Relaxed structures from a DFT study of interstitial O in amorphous In-Ga-Zn oxide (In:Ga:Zn = 5:1:6)

They can include metastable forms and reference structures, such as a clean host or a free molecule. Learned potentials proposed many of the starting structures, and made any amorphous part.

A periodic cell (Ga6In30O91Zn36), relaxed in r2SCAN:
163
Lattice="12.7773 0 0 0 12.7773 0 0 0 12.7773" pbc="T T T"
In 1.946 4.644 0.07
O 11.713 8.334 0.069
Zn 5.095 8.647 0.077
O 12.516 4.013 0.195
O 7.627 0.152 0.27
Zn 4.243 12.029 0.33
In 1.058 8.546 0.525
Zn 9.06 11.579 0.639
In 8.379 5.111 0.748
O 4.302 4.099 0.819
O 7.78 7.038 0.79
O 9.214 9.714 0.851
Zn 5.104 2.365 1.1
O 10.22 1.779 1.366
O 10.44 5.492 1.441
O 2.59 12.592 1.35
Zn 11.72 0.001 1.467
O 12.551 10.889 1.639
O 6.862 2.3 1.729
In 11.042 9.422 1.843
In 2.002 1.894 1.868
In 11.4 3.355 1.889
O 5.556 8.788 1.948
O 5.397 11.975 2
Zn 6.885 0.41 2.094
O 2.014 4.2 2.168
O 12.761 1.607 2.276
O 10.048 12.073 2.293
In 6.437 6.927 2.421
O 1.904 8.934 2.362
Ga 3.796 4.746 2.519
O 4.436 6.42 2.476
O 7.442 4.992 2.632
O 12.258 7.581 2.719
Zn 3.713 8.292 2.662
O 3.907 1.877 2.784
Zn 5.965 10.347 3.036
Zn 1.12 10.729 3
Ga 11.167 6.152 3.079
Zn 9.721 1.134 3.259
Zn 7.435 3.123 3.308
In 3.695 12.378 3.283
O 11.988 4.542 3.456
O 7.964 0.255 3.741
O 9.338 3.093 3.813
O 10.233 9.502 3.768
O 4.093 10.335 3.758
Zn 9.048 11.233 3.791
Zn 1.064 4.285 3.915
O 1.59 12.413 4.056
Zn 0.086 1.084 4.189
O 7.448 10.117 4.247
O 3.914 4.269 4.29
Zn 8.371 5.394 4.336
O 9.919 6.554 4.344
O 7.227 7.132 4.343
In 0.925 7.824 4.327
Zn 8.757 8.36 4.324
O 3.121 7.652 4.518
O 1.382 2.493 4.59
Ga 4.44 2.467 4.597
O 4.848 0.513 4.837
O 0.623 9.948 4.772
O 11.052 1.066 4.888
O 6.305 2.769 4.938
O 1.344 5.769 5.149
In 6.957 0.758 5.465
In 3.813 9.325 5.538
In 11.354 9.772 5.551
In 3.429 5.848 5.747
In 10.053 3.11 5.761
O 12.128 7.863 5.838
O 9.561 11.152 5.82
In 1.294 11.592 6.053
O 8.349 4.684 6.202
Zn 10.765 6.549 6.176
Ga 1.968 2.284 6.301
O 3.784 2.434 6.377
O 5.493 5.672 6.418
In 6.875 7.175 6.439
O 8.639 8.372 6.407
In 7.604 10.298 6.408
Zn 6.556 3.933 6.502
O 11.241 4.658 6.51
O 3.209 11.019 6.484
Zn 4.337 12.539 6.54
In 10.455 0.028 6.715
O 8.479 1.537 6.66
Zn 0.313 5.154 6.67
O 5.605 8.882 6.671
O 6.415 11.99 6.824
O 12.1 11.331 6.883
O 1.461 0.68 7.046
O 2.784 8.015 7.088
O 1.049 3.441 7.397
O 10.752 2.034 7.529
O 3.245 5.082 7.717
Zn 8.914 5.293 8.011
O 10.287 6.705 8.119
Zn 4.495 2.355 8.274
Ga 1.451 7.764 8.346
O 4.36 0.39 8.388
O 6.009 3.567 8.433
Zn 5.026 5.287 8.391
O 0.71 6.068 8.424
In 4.367 8.519 8.411
O 12.602 8.689 8.548
O 8.012 10.077 8.486
In 12.356 2.579 8.556
O 7.51 6.724 8.557
In 8.996 8.239 8.678
Zn 12.63 10.664 8.71
Zn 5.768 11.849 8.688
In 8.868 1.788 8.755
O 9.786 12.696 8.836
O 1.676 11.1 8.882
In 2.219 0.333 9.051
O 8.879 3.822 9.238
In 2.04 4.363 9.226
O 4.684 10.312 9.338
Zn 11.764 6.284 9.361
O 4.865 6.848 9.501
O 2.97 2.389 9.562
O 0.251 1.005 9.744
O 2.542 8.355 9.767
O 12.379 8.114 9.917
In 8.981 11.094 10.024
O 0.16 3.831 10.101
O 11.3 10.78 10.071
Zn 7.114 3.726 10.261
Zn 6.609 6.875 10.395
O 6.838 11.842 10.388
O 7.558 1.782 10.572
In 2.813 10.415 10.562
In 11.407 12.768 10.624
O 9.329 8.982 10.677
Zn 10.151 4.046 10.772
Zn 3.227 6.937 10.836
Zn 5.94 10.166 10.845
O 10.72 2.117 10.887
O 10.769 5.818 10.937
O 2.949 5.013 11.028
O 2.665 12.543 11.137
Zn 11.262 9.168 11.158
Zn 3.33 1.634 11.357
O 6.553 5.17 11.353
Ga 6.593 0.501 11.533
O 6.619 8.518 11.459
In 0.063 2.355 11.655
O 9.648 12.321 11.671
O 1.39 10.119 12.054
O 4.429 10.382 12.127
O 8.879 3.697 12.231
O 4.993 1.075 12.28
Zn 4.909 5.383 12.283
O 12.524 0.356 12.441
In 9.124 1.64 12.38
Zn 8.339 8.517 12.423
O 4.062 7.1 12.526
O 2.025 2.474 12.569
In 11.791 6.119 12.679
Zn 1.31 11.951 12.69
O 1.054 6.539 12.751

A periodic cell (Ga6In30O91Zn36), relaxed in HSE06:
163
Lattice="12.7773 0 0 0 12.7773 0 0 0 12.7773" pbc="T T T"
O 1.062 6.536 0.016
In 1.946 4.638 0.065
O 11.729 8.333 0.068
Zn 5.107 8.637 0.078
O 12.541 4.012 0.164
O 7.65 0.182 0.273
Zn 4.266 12.019 0.34
In 1.063 8.548 0.526
Zn 9.084 11.584 0.633
O 4.302 4.088 0.821
In 8.442 5.111 0.801
O 7.771 7.009 0.784
O 9.242 9.713 0.839
Zn 5.102 2.351 1.093
O 10.203 1.854 1.396
O 10.48 5.511 1.422
O 2.605 12.587 1.352
Zn 11.744 12.749 1.48
O 12.535 10.866 1.666
In 2.014 1.877 1.848
O 6.831 2.288 1.772
In 11.05 9.396 1.847
In 11.475 3.353 1.855
O 5.55 8.761 1.96
O 5.407 11.967 2.012
Zn 6.898 0.402 2.109
O 2.017 4.184 2.153
O 0.004 1.599 2.264
O 10.043 12.119 2.282
In 6.442 6.909 2.424
O 1.911 8.919 2.351
Ga 3.792 4.728 2.518
O 4.452 6.391 2.497
O 7.466 4.993 2.642
O 12.259 7.586 2.742
Zn 3.708 8.255 2.672
O 3.888 1.867 2.792
Zn 5.954 10.325 3.048
Zn 1.135 10.709 2.998
Ga 11.18 6.148 3.077
Zn 9.719 1.175 3.275
Zn 7.418 3.127 3.329
In 3.705 12.375 3.285
O 12.002 4.538 3.422
O 7.972 0.264 3.764
O 10.241 9.519 3.762
O 4.089 10.341 3.774
Zn 9.064 11.252 3.789
O 9.301 3.108 3.883
Zn 1.073 4.283 3.911
O 1.597 12.408 4.051
Zn 0.084 1.094 4.184
O 7.46 10.128 4.247
O 3.895 4.256 4.29
O 9.924 6.566 4.322
O 7.227 7.132 4.337
In 0.913 7.822 4.347
Zn 8.755 8.375 4.328
Zn 8.387 5.399 4.355
O 3.1 7.649 4.535
O 1.366 2.496 4.604
Ga 4.431 2.454 4.599
O 4.856 0.507 4.832
O 0.633 9.944 4.775
O 11.056 1.068 4.899
O 6.286 2.763 4.959
O 1.336 5.769 5.149
In 6.962 0.771 5.474
In 3.786 9.327 5.539
In 11.369 9.791 5.532
In 3.415 5.835 5.739
In 10.037 3.123 5.797
O 12.109 7.886 5.833
O 9.583 11.158 5.822
In 1.29 11.606 6.035
O 8.335 4.695 6.22
Zn 10.749 6.566 6.17
Ga 1.957 2.275 6.302
O 3.767 2.411 6.367
O 5.471 5.697 6.406
In 6.84 7.204 6.421
O 8.602 8.384 6.403
In 7.628 10.322 6.395
Zn 6.537 3.956 6.498
O 11.232 4.68 6.476
O 3.187 11.021 6.471
Zn 4.347 12.518 6.531
In 10.458 0.037 6.712
O 8.481 1.526 6.683
Zn 0.307 5.146 6.679
O 5.567 8.887 6.665
O 6.426 11.992 6.817
O 12.11 11.338 6.868
O 1.442 0.68 7.057
O 2.761 8.041 7.101
O 1.04 3.432 7.393
O 10.76 2.042 7.534
O 3.222 5.074 7.703
Zn 8.88 5.311 8.027
O 10.256 6.725 8.115
Zn 4.479 2.345 8.26
O 4.359 0.378 8.378
O 5.981 3.572 8.416
Zn 5.002 5.298 8.377
O 0.703 6.072 8.43
Ga 1.449 7.764 8.364
In 4.343 8.535 8.402
In 12.392 2.516 8.54
O 7.488 6.754 8.539
O 8.046 10.106 8.463
O 12.615 8.698 8.581
In 8.967 8.252 8.665
Zn 12.633 10.678 8.705
Zn 5.772 11.845 8.69
In 8.879 1.787 8.759
O 9.805 12.71 8.835
O 1.683 11.098 8.907
In 2.23 0.315 9.047
O 8.881 3.816 9.235
In 2.027 4.352 9.218
Zn 11.74 6.302 9.341
O 4.684 10.306 9.342
O 4.846 6.869 9.471
O 2.96 2.374 9.553
O 0.248 0.969 9.752
O 2.538 8.353 9.781
O 12.36 8.124 9.901
In 9 11.104 10.009
O 0.166 3.778 10.072
O 11.31 10.8 10.079
Zn 7.095 3.71 10.23
Zn 6.58 6.883 10.383
O 6.85 11.839 10.392
O 7.572 1.778 10.558
In 2.816 10.406 10.569
O 9.323 8.994 10.654
In 11.4 12.771 10.651
Zn 10.126 4.041 10.787
Zn 3.247 6.926 10.832
Zn 5.937 10.17 10.849
O 10.728 2.115 10.939
O 10.803 5.796 10.94
O 2.901 5.012 11.017
O 2.675 12.537 11.127
Zn 11.249 9.174 11.155
Zn 3.339 1.622 11.35
O 6.497 5.159 11.277
Ga 6.623 0.503 11.531
O 6.627 8.522 11.459
In 0.078 2.346 11.638
O 9.638 12.325 11.66
O 1.417 10.116 12.072
O 4.432 10.374 12.128
O 8.839 3.708 12.243
O 5.012 1.063 12.268
Zn 4.922 5.367 12.294
O 12.531 0.356 12.448
In 9.138 1.66 12.407
Zn 8.339 8.512 12.43
O 4.081 7.085 12.521
O 2.028 2.465 12.565
In 11.816 6.129 12.662
Zn 1.338 11.965 12.663

A periodic cell (Ga6In30O91Zn36, charge -1, net moment 1 μB), relaxed in r2SCAN:
163
Lattice="12.7773 0 0 0 12.7773 0 0 0 12.7773" pbc="T T T"
In 1.845 4.706 0.033
O 12.458 4.031 0.126
O 0.97 6.625 0.083
O 11.584 8.424 0.124
Zn 5.099 8.701 0.074
O 7.622 0.091 0.284
Zn 4.255 12.016 0.359
In 0.891 8.686 0.623
O 4.321 4.061 0.739
Zn 9.046 11.514 0.674
In 8.347 5.108 0.757
O 7.769 7.033 0.779
Zn 5.126 2.347 1.067
O 9.096 9.659 1.059
O 2.589 12.596 1.329
Zn 11.741 0.003 1.434
O 10.242 1.69 1.437
O 10.423 5.51 1.488
O 6.917 2.328 1.63
O 12.684 10.705 1.707
In 2.023 1.902 1.792
In 11.379 3.37 1.837
O 5.593 8.805 1.942
O 5.396 11.955 2.014
Zn 6.846 0.432 2.079
O 2.045 4.192 2.106
In 10.956 9.545 2.052
O 0.009 1.597 2.24
O 4.502 6.37 2.317
O 10.186 11.858 2.298
Ga 3.847 4.699 2.446
In 6.486 6.96 2.446
O 1.955 8.757 2.412
O 3.933 1.841 2.72
O 7.426 4.99 2.652
O 12.206 7.65 2.717
Zn 3.803 8.239 2.653
Ga 11.179 6.182 3.122
Zn 5.978 10.344 3.081
Zn 1.169 10.565 3.148
Zn 9.777 1.156 3.311
Zn 7.442 3.087 3.279
In 3.676 12.352 3.293
O 12.01 4.551 3.423
O 8 0.343 3.63
Zn 1.066 4.163 3.845
O 4.071 10.297 3.751
O 9.342 3.123 3.861
Zn 9.083 11.318 3.933
Zn 0.114 0.987 4.145
O 1.561 12.283 4.106
O 4.074 4.198 4.19
In 1.143 7.578 4.153
O 10.391 9.61 4.184
Zn 8.331 5.415 4.337
O 7.488 10.132 4.271
O 9.9 6.554 4.376
O 7.258 7.187 4.365
O 1.433 2.395 4.501
Ga 4.554 2.395 4.549
O 3.351 7.526 4.521
Zn 8.809 8.438 4.454
O 4.922 0.47 4.771
O 11.08 1.006 4.85
O 6.39 2.693 4.901
O 0.953 9.66 4.932
O 1.574 5.6 5.016
In 7.153 0.655 5.523
In 3.695 9.305 5.549
O 12.308 7.227 5.58
In 3.609 5.692 5.692
In 9.953 3.146 5.827
In 11.81 9.259 5.775
O 8.885 11.875 5.883
Ga 1.978 2.288 6.236
O 8.442 4.812 6.244
Zn 10.67 6.313 6.201
In 1.323 11.547 6.165
O 3.805 2.375 6.314
O 5.636 5.546 6.432
Zn 0.383 5.36 6.548
In 6.872 7.168 6.461
O 8.599 8.446 6.48
In 7.452 10.329 6.486
O 3.273 11.071 6.483
Zn 4.341 12.645 6.517
Zn 6.777 3.703 6.606
O 11.35 4.48 6.678
O 5.586 8.874 6.673
O 12.024 11.254 6.699
In 10.555 12.731 6.698
O 8.083 2.023 6.865
O 6.29 12.043 6.904
O 1.372 0.716 6.992
O 2.721 8.079 7.099
O 1.099 3.509 7.29
O 10.639 1.936 7.472
O 3.324 5.024 7.679
O 12.569 8.866 7.774
Zn 8.863 5.32 8.146
O 10.296 6.707 8.109
Zn 4.423 2.43 8.265
In 12.245 2.799 8.323
Ga 1.285 7.923 8.345
O 4.235 0.462 8.401
Zn 5.08 5.307 8.39
O 0.722 6.136 8.362
In 4.302 8.526 8.394
O 5.987 3.566 8.54
O 7.983 10.075 8.543
O 7.508 6.747 8.617
In 9.001 8.257 8.699
Zn 12.568 10.559 8.668
Zn 5.625 11.937 8.744
In 8.842 1.784 8.829
O 1.58 11.171 8.803
O 9.754 12.687 8.856
In 2.092 0.43 9.018
In 1.982 4.44 9.15
O 8.883 3.833 9.325
O 4.633 10.328 9.334
Zn 11.794 6.324 9.384
O 4.856 6.869 9.499
O 0.123 1.154 9.619
O 2.892 2.466 9.559
O 2.498 8.427 9.738
O 0.019 3.925 9.974
O 12.508 8.086 9.986
O 11.292 10.779 10.041
In 8.957 11.094 10.058
Zn 7.063 3.73 10.282
Zn 6.577 6.903 10.446
O 6.798 11.87 10.38
In 2.759 10.465 10.517
In 11.383 0.009 10.569
O 7.564 1.805 10.674
O 9.352 8.982 10.713
Zn 10.18 4.061 10.833
Zn 3.173 6.988 10.807
Zn 5.916 10.167 10.807
O 10.654 2.088 10.924
O 10.733 5.869 10.948
O 2.769 5.107 10.984
Zn 11.312 9.134 11.119
O 2.581 12.59 11.064
Zn 3.308 1.66 11.322
O 6.61 5.186 11.43
In 0.03 2.401 11.52
O 6.647 8.565 11.477
Ga 6.579 0.491 11.561
O 9.668 12.261 11.717
O 1.377 10.153 12.051
O 4.407 10.415 12.103
O 4.958 1.051 12.265
O 12.512 0.359 12.396
In 9.112 1.608 12.44
O 9.042 3.676 12.38
Zn 4.965 5.47 12.385
O 4.096 7.153 12.447
O 1.969 2.509 12.499
Zn 8.374 8.526 12.46
Zn 1.322 11.997 12.649
In 11.71 6.225 12.713

A periodic cell (Ga6In30O91Zn36, charge -1, net moment 1 μB), relaxed in HSE06:
163
Lattice="12.7773 0 0 0 12.7773 0 0 0 12.7773" pbc="T T T"
In 1.85 4.698 0.024
O 12.486 4.023 0.111
O 0.974 6.608 0.096
O 11.612 8.417 0.136
Zn 5.087 8.676 0.068
O 7.653 0.137 0.284
Zn 4.279 12.015 0.355
In 0.913 8.662 0.607
O 4.316 4.055 0.739
Zn 9.072 11.522 0.669
O 7.77 6.977 0.776
In 8.432 5.082 0.851
O 9.137 9.655 1.043
Zn 5.138 2.349 1.061
O 2.613 12.595 1.328
O 10.235 1.778 1.456
O 10.467 5.502 1.48
Zn 11.786 12.719 1.455
O 6.897 2.329 1.687
O 12.651 10.727 1.738
In 2.049 1.89 1.769
In 11.491 3.345 1.834
O 5.587 8.774 1.943
O 5.416 11.952 2.012
Zn 6.868 0.433 2.093
O 2.047 4.179 2.092
In 10.97 9.517 2.065
O 0.045 1.579 2.22
O 4.515 6.345 2.34
O 10.166 11.904 2.29
Ga 3.846 4.681 2.445
In 6.487 6.936 2.436
O 1.945 8.748 2.398
O 3.927 1.842 2.724
O 7.455 4.982 2.688
O 12.203 7.639 2.728
Zn 3.794 8.205 2.652
Ga 11.19 6.166 3.132
Zn 5.976 10.322 3.073
Zn 1.189 10.557 3.133
Zn 9.796 1.175 3.325
Zn 7.447 3.076 3.329
In 3.701 12.352 3.283
O 12.034 4.545 3.409
O 8.005 0.361 3.659
Zn 1.096 4.164 3.85
O 4.073 10.303 3.751
Zn 9.1 11.339 3.941
O 9.327 3.098 3.951
Zn 0.141 0.973 4.13
O 1.595 12.275 4.092
O 4.041 4.19 4.196
In 1.129 7.587 4.159
O 10.409 9.615 4.188
O 7.498 10.149 4.267
Zn 8.319 5.449 4.374
O 9.902 6.559 4.364
O 7.247 7.205 4.352
O 1.422 2.394 4.517
O 3.318 7.531 4.518
Zn 8.805 8.46 4.457
Ga 4.534 2.388 4.558
O 4.91 0.468 4.77
O 11.123 0.899 4.815
O 6.36 2.69 4.938
O 0.957 9.667 4.92
O 1.555 5.611 5.027
In 7.158 0.671 5.535
In 3.686 9.309 5.532
O 12.302 7.256 5.575
In 3.581 5.697 5.69
In 11.837 9.279 5.785
In 9.892 3.203 5.9
O 8.896 11.886 5.898
In 1.321 11.561 6.131
Ga 1.96 2.278 6.245
Zn 10.668 6.357 6.203
O 3.779 2.357 6.312
O 8.392 4.837 6.271
O 5.592 5.602 6.423
In 6.834 7.205 6.445
O 8.559 8.459 6.473
In 7.462 10.353 6.469
O 3.247 11.056 6.482
Zn 4.341 12.62 6.512
Zn 6.741 3.717 6.618
Zn 0.36 5.338 6.559
O 11.306 4.529 6.673
O 5.565 8.905 6.66
O 12.046 11.261 6.705
In 10.579 12.735 6.67
O 8.094 2.028 6.874
O 6.298 12.054 6.897
O 1.37 0.704 7.006
O 2.734 8.074 7.079
O 1.061 3.49 7.288
O 10.664 1.938 7.444
O 3.293 4.999 7.666
O 12.58 8.867 7.778
O 10.266 6.754 8.116
Zn 8.842 5.357 8.162
Zn 4.407 2.42 8.252
In 12.273 2.715 8.349
Ga 1.296 7.921 8.3
O 4.238 0.449 8.396
Zn 5.046 5.315 8.377
O 0.713 6.143 8.368
In 4.284 8.558 8.376
O 5.963 3.572 8.51
O 8.014 10.116 8.516
O 7.487 6.786 8.598
In 8.965 8.284 8.691
Zn 12.582 10.552 8.677
Zn 5.632 11.931 8.747
In 8.848 1.781 8.816
O 1.59 11.166 8.853
O 9.783 12.713 8.859
In 2.11 0.404 9.023
In 1.967 4.426 9.144
O 8.899 3.827 9.299
O 4.636 10.323 9.345
Zn 11.773 6.349 9.359
O 2.881 2.448 9.549
O 4.824 6.9 9.456
O 0.129 1.111 9.639
O 2.478 8.431 9.715
O 0.04 3.869 9.963
O 12.49 8.091 10.048
In 8.972 11.116 10.039
O 11.296 10.791 10.05
Zn 7.072 3.716 10.267
Zn 6.538 6.918 10.418
O 6.808 11.865 10.39
In 2.762 10.449 10.528
In 11.381 0.006 10.595
O 7.58 1.792 10.633
O 9.325 9.002 10.698
Zn 10.15 4.061 10.842
Zn 3.173 6.987 10.779
Zn 5.913 10.173 10.825
O 10.679 2.099 10.978
O 2.741 5.104 10.971
O 10.774 5.845 10.952
O 2.608 12.582 11.067
Zn 11.262 9.163 11.152
Zn 3.323 1.652 11.313
O 6.502 5.185 11.307
In 0.047 2.385 11.523
O 6.64 8.561 11.486
Ga 6.614 0.5 11.555
O 9.661 12.269 11.704
O 1.411 10.144 12.081
O 4.407 10.404 12.107
O 4.988 1.054 12.252
O 8.904 3.692 12.32
Zn 4.931 5.442 12.34
O 12.522 0.348 12.402
O 4.071 7.137 12.438
In 9.135 1.636 12.46
O 1.979 2.501 12.494
Zn 8.356 8.51 12.477
Zn 1.354 12.006 12.627
In 11.731 6.225 12.705

A periodic cell (Ga6In30O91Zn36, charge -1, net moment 1 μB), relaxed in HSE06:
163
Lattice="12.7773 0 0 0 12.7773 0 0 0 12.7773" pbc="T T T"
O 11.66 8.365 0.013
O 12.514 4.007 0.056
In 1.917 4.646 0.059
Zn 5.203 8.641 0.107
O 1.041 6.557 0.18
Zn 1.105 11.737 0.225
O 7.636 0.188 0.302
Zn 4.236 12.006 0.404
Zn 9.019 11.55 0.605
In 8.41 5.176 0.677
O 7.733 7.058 0.731
O 4.303 4.087 0.776
In 0.89 8.578 0.789
O 9.142 9.683 0.914
Zn 5.036 2.318 1.06
Zn 11.568 0.246 1.445
O 10.472 5.593 1.364
O 2.554 12.542 1.379
O 10.185 1.821 1.455
O 6.798 2.352 1.688
O 0.019 10.589 1.708
In 1.985 1.853 1.821
In 11.415 3.461 1.751
In 10.949 9.621 1.948
O 5.564 8.754 2.005
O 5.376 11.968 2.04
Zn 6.817 0.461 2.096
O 2.034 4.143 2.128
O 10.222 11.841 2.188
O 12.746 1.678 2.268
In 6.475 6.913 2.431
Ga 3.808 4.674 2.495
O 4.488 6.331 2.55
O 7.489 5.022 2.559
O 1.964 8.688 2.558
O 3.875 1.818 2.736
O 12.189 7.775 2.726
Zn 3.807 8.203 2.809
Ga 11.174 6.279 2.997
Zn 5.917 10.34 3.078
Zn 1.2 10.586 3.232
Zn 7.361 3.178 3.278
O 12.019 4.662 3.292
In 3.661 12.349 3.345
Zn 9.699 1.398 3.353
O 8.036 0.405 3.609
O 4.025 10.301 3.792
O 9.254 3.295 3.923
Zn 1.015 4.215 3.861
Zn 9.046 11.387 3.861
O 10.264 9.682 4.013
Zn 0.07 1.038 4.18
O 4.003 4.137 4.241
O 7.439 10.193 4.246
O 1.535 12.353 4.153
Zn 8.43 5.408 4.304
O 9.921 6.664 4.268
O 7.242 7.137 4.334
In 1.105 7.67 4.317
Zn 8.703 8.482 4.377
O 1.372 2.45 4.543
Ga 4.564 2.363 4.553
O 5.009 0.478 4.71
O 3.314 7.59 4.732
O 11.006 1.167 4.849
O 6.383 2.712 4.938
O 1.514 5.661 5.047
O 0.906 9.76 5
In 7.203 0.695 5.517
In 11.623 9.486 5.579
In 3.583 5.677 5.68
In 3.659 9.409 5.653
O 12.319 7.544 5.77
O 8.872 11.909 5.837
In 10.002 3.21 5.859
Zn 10.729 6.44 6.08
Ga 1.98 2.312 6.239
O 8.424 4.837 6.244
O 3.798 2.223 6.321
In 1.273 11.592 6.272
O 11.37 4.637 6.381
O 5.594 5.571 6.419
In 6.807 7.193 6.416
O 8.444 8.501 6.384
O 3.27 11.249 6.401
In 7.428 10.388 6.453
O 11.963 11.401 6.489
Zn 4.394 12.766 6.5
Zn 6.812 3.724 6.606
Zn 0.394 5.31 6.63
In 10.489 0.046 6.674
O 5.508 8.892 6.714
O 8.208 2.017 6.852
O 6.308 12.108 6.897
O 1.237 0.838 7.108
O 1.096 3.527 7.29
O 2.598 8.328 7.299
O 10.757 2.007 7.504
O 10.857 9.408 7.626
O 3.286 5.012 7.666
O 10.273 6.732 7.994
Zn 8.871 5.371 8.109
Zn 4.408 2.387 8.32
In 12.548 2.364 8.344
Zn 5.054 5.285 8.348
O 4.25 0.42 8.438
O 0.772 6.146 8.435
O 5.977 3.544 8.507
In 9.042 8.363 8.52
In 4.323 8.532 8.467
O 7.909 10.142 8.52
O 1.373 11.063 8.496
O 7.534 6.817 8.556
Ga 1.384 7.908 8.627
Zn 12.393 10.351 8.65
Zn 5.658 11.899 8.741
In 8.957 1.824 8.837
O 9.788 12.708 8.815
In 2.156 0.2 9.005
In 1.966 4.393 9.171
Zn 11.772 6.529 9.218
O 8.934 3.863 9.301
O 12.548 8.431 9.395
O 4.61 10.332 9.396
O 4.881 6.833 9.486
O 2.858 2.395 9.55
O 0.24 0.923 9.777
O 0.074 3.693 9.924
O 2.616 8.381 9.972
In 9.004 11.088 9.993
O 11.284 10.802 10.146
Zn 7.11 3.735 10.21
Zn 6.649 6.916 10.367
O 6.809 11.896 10.398
O 9.391 8.944 10.597
O 7.595 1.832 10.677
Zn 10.331 4.067 10.739
In 2.856 10.367 10.746
In 11.397 12.747 10.681
O 10.924 5.887 10.817
Zn 5.959 10.2 10.834
O 10.711 2.054 10.934
Zn 3.338 6.876 10.912
O 2.747 5.053 10.987
Zn 11.369 9.07 11.027
O 2.637 12.439 10.989
Zn 3.274 1.54 11.289
O 6.702 5.188 11.377
O 6.662 8.563 11.434
In 0.111 2.325 11.537
Ga 6.598 0.517 11.564
O 9.594 12.318 11.66
O 1.441 10.026 12.19
O 4.493 10.378 12.195
O 4.948 1.025 12.258
O 9.176 3.748 12.337
In 9.115 1.682 12.392
Zn 5.14 5.387 12.432
Zn 8.417 8.512 12.356
O 12.511 0.317 12.501
O 2.014 2.435 12.536
In 11.815 6.201 12.607
O 4.246 7.041 12.552

A periodic cell (Ga6In30O91Zn36, charge -1, net moment 1 μB), relaxed in r2SCAN:
163
Lattice="12.7773 0 0 0 12.7773 0 0 0 12.7773" pbc="T T T"
O 11.658 8.383 0.03
O 12.476 4.034 0.114
In 1.898 4.677 0.061
O 1.041 6.601 0.118
Zn 5.147 8.685 0.091
O 7.607 0.117 0.29
Zn 4.235 12.001 0.346
Zn 9.03 11.543 0.637
In 8.348 5.169 0.666
In 0.909 8.648 0.7
O 4.355 4.096 0.784
O 7.72 7.078 0.751
O 9.135 9.676 0.967
Zn 5.093 2.331 1.068
O 2.576 12.582 1.334
Zn 11.707 0.057 1.448
O 10.234 1.684 1.402
O 10.421 5.611 1.407
O 6.893 2.345 1.618
O 12.681 10.742 1.684
In 1.996 1.884 1.818
In 11.296 3.419 1.788
O 5.551 8.795 1.982
In 10.95 9.591 2.005
O 5.381 11.958 2.003
Zn 6.826 0.448 2.074
O 2.051 4.165 2.129
O 12.753 1.643 2.257
O 10.166 11.875 2.271
In 6.449 6.94 2.433
Ga 3.831 4.696 2.485
O 1.94 8.793 2.499
O 7.469 5.016 2.596
O 4.452 6.381 2.555
O 3.92 1.835 2.723
O 12.19 7.75 2.746
Zn 3.784 8.275 2.776
Ga 11.163 6.252 3.028
Zn 5.946 10.358 3.079
Zn 7.464 3.125 3.243
Zn 1.136 10.628 3.151
Zn 9.759 1.178 3.281
O 12.008 4.629 3.31
In 3.677 12.366 3.29
O 7.997 0.36 3.616
O 9.379 3.158 3.785
Zn 1.017 4.213 3.845
O 4.053 10.323 3.8
Zn 9.032 11.34 3.898
O 10.288 9.656 4.093
O 1.552 12.37 4.077
Zn 0.075 1.07 4.157
O 4.035 4.154 4.228
Zn 8.372 5.44 4.311
O 9.93 6.622 4.332
O 7.235 7.16 4.347
In 1.087 7.694 4.288
O 7.437 10.161 4.271
Zn 8.73 8.46 4.402
Ga 4.588 2.38 4.548
O 1.401 2.454 4.543
O 4.968 0.477 4.741
O 3.292 7.627 4.684
O 11.038 1.075 4.864
O 6.422 2.703 4.88
O 0.818 9.79 4.942
O 1.536 5.662 5.012
In 7.184 0.666 5.524
In 3.61 5.706 5.644
In 3.688 9.418 5.649
In 11.601 9.426 5.729
In 10.041 3.159 5.762
O 12.362 7.476 5.822
O 8.895 11.876 5.868
Zn 10.761 6.354 6.12
In 1.288 11.639 6.114
Ga 2.011 2.31 6.248
O 8.467 4.764 6.186
O 3.84 2.302 6.341
O 11.44 4.535 6.43
O 5.634 5.528 6.412
O 8.501 8.474 6.404
In 6.83 7.181 6.451
In 7.443 10.355 6.494
O 3.231 11.216 6.485
Zn 4.362 12.744 6.516
Zn 6.82 3.683 6.587
Zn 0.443 5.332 6.599
O 5.514 8.863 6.721
O 12.071 11.371 6.688
In 10.528 12.772 6.72
O 8.127 2.005 6.88
O 6.279 12.064 6.894
O 1.32 0.788 7.056
O 1.149 3.533 7.316
O 2.571 8.338 7.25
O 10.697 1.999 7.483
O 3.275 5.175 7.669
O 10.864 9.36 7.751
O 10.273 6.601 8.01
Zn 8.834 5.307 8.082
Zn 4.45 2.364 8.33
In 12.417 2.582 8.348
Zn 5.063 5.287 8.349
O 0.742 6.132 8.431
O 4.239 0.414 8.45
O 5.976 3.555 8.524
Ga 1.343 7.893 8.548
In 4.297 8.481 8.464
O 7.546 6.786 8.565
In 9.119 8.313 8.55
O 7.899 10.075 8.557
Zn 12.409 10.433 8.627
Zn 5.643 11.882 8.736
O 1.461 11.034 8.839
O 9.78 12.686 8.832
In 8.925 1.813 8.853
In 2.112 0.286 9.024
In 2.012 4.421 9.178
Zn 11.76 6.441 9.246
O 8.889 3.863 9.328
O 12.474 8.44 9.297
O 4.589 10.312 9.353
O 4.902 6.816 9.528
O 2.89 2.429 9.551
O 0.191 1.042 9.691
O 2.547 8.324 9.931
O 0.072 3.819 9.966
In 8.992 11.059 10.021
Zn 7.071 3.737 10.228
O 11.303 10.808 10.158
Zn 6.677 6.927 10.383
O 6.79 11.88 10.382
In 11.385 0.006 10.625
In 2.733 10.408 10.565
O 7.572 1.835 10.698
O 9.398 8.928 10.651
Zn 10.263 4.098 10.77
Zn 5.913 10.18 10.809
O 10.657 2.088 10.854
O 10.862 5.916 10.852
Zn 3.308 6.898 10.928
O 2.822 5.041 11.008
Zn 11.362 9.116 11.065
O 2.581 12.529 11.081
Zn 3.288 1.617 11.31
O 6.746 5.192 11.431
O 6.65 8.57 11.45
In 0.06 2.383 11.548
Ga 6.577 0.497 11.559
O 9.612 12.31 11.681
O 1.373 10.104 12.104
O 4.41 10.378 12.125
O 4.945 1.048 12.261
O 12.518 0.375 12.436
In 9.101 1.648 12.403
O 9.249 3.727 12.429
Zn 5.122 5.414 12.41
Zn 8.404 8.526 12.386
O 1.997 2.486 12.526
O 4.216 7.06 12.57
In 11.785 6.199 12.654
Zn 1.279 11.94 12.705
